Relaxed surfaces of LiCrTe2O6 (I-42d)

Miller indices refer to the conventional cell with roughly a = 10.8 Å, c = 10.2 Å. A slab's termination, or an adsorbate's site, needn't be the most stable one. Unless it was free, the lattice is the bulk crystal's, which may come from another functional.

A (100) slab (8 Cr, 8 Li, 48 O and 16 Te atoms, net moment 24 μB), relaxed in r2SCAN+U:
80
Lattice="10.07 0 0 0 10.8185 0 0 0 23.9564" pbc="T T F"
O 9.874 2.208 7.525
O 2.713 3.201 7.525
Te 4.215 2.088 7.585
Te 8.372 3.322 7.585
Li 1.259 8.114 7.694
O 5.105 7.811 7.831
O 7.482 8.416 7.831
O 7.317 1.823 8.105
O 5.27 3.587 8.105
Te 6.528 6.549 8.521
Te 6.059 9.679 8.521
O 2.14 0.944 8.587
O 0.377 4.465 8.587
O 2.495 6.278 8.65
O 0.022 9.95 8.65
Cr 1.259 2.705 8.734
O 9.992 7.189 8.655
O 2.596 9.039 8.655
Li 8.799 0.68 8.945
Li 3.788 4.729 8.945
O 4.765 1.401 9.301
O 7.823 4.008 9.301
Cr 3.839 7.617 9.367
Cr 8.748 8.611 9.367
Cr 6.294 2.705 9.597
Te 0.925 5.934 9.628
O 5.059 6.088 9.645
O 7.528 10.14 9.645
Te 1.593 10.294 9.628
O 7.479 7.238 10.046
O 5.108 8.99 10.046
O 0.032 1.898 10.13
O 2.486 3.511 10.13
O 7.468 2.096 11.135
O 5.12 3.313 11.135
O 2.879 7.466 11.067
O 9.709 8.762 11.067
Te 3.465 2.454 11.345
Te 9.122 2.955 11.345
Li 6.294 8.114 11.354
Li 6.294 2.705 12.602
Te 9.122 7.864 12.612
Te 3.465 8.364 12.612
O 5.12 7.505 12.821
O 7.468 8.722 12.821
O 9.709 2.057 12.89
O 2.879 3.353 12.89
O 2.486 7.308 13.826
O 0.032 8.92 13.826
O 5.108 1.829 13.91
O 7.479 3.581 13.91
Te 1.593 0.525 14.328
O 7.528 0.679 14.312
O 5.059 4.731 14.312
Te 0.925 4.884 14.328
Cr 6.294 8.114 14.359
Cr 8.748 2.208 14.59
Cr 3.839 3.202 14.59
O 7.823 6.81 14.656
O 4.765 9.417 14.656
Li 3.788 6.09 15.011
Li 8.799 10.138 15.011
Cr 1.259 8.114 15.223
O 0.022 0.869 15.306
O 2.596 1.78 15.302
O 9.992 3.63 15.302
O 2.495 4.541 15.306
Te 6.059 1.14 15.436
Te 6.528 4.269 15.436
O 0.377 6.353 15.369
O 2.14 9.874 15.369
O 5.27 7.232 15.851
O 7.317 8.996 15.851
O 7.482 2.402 16.125
O 5.105 3.007 16.125
Li 1.259 2.705 16.263
Te 8.372 7.497 16.371
O 2.713 7.617 16.432
O 9.874 8.61 16.432
Te 4.215 8.731 16.371
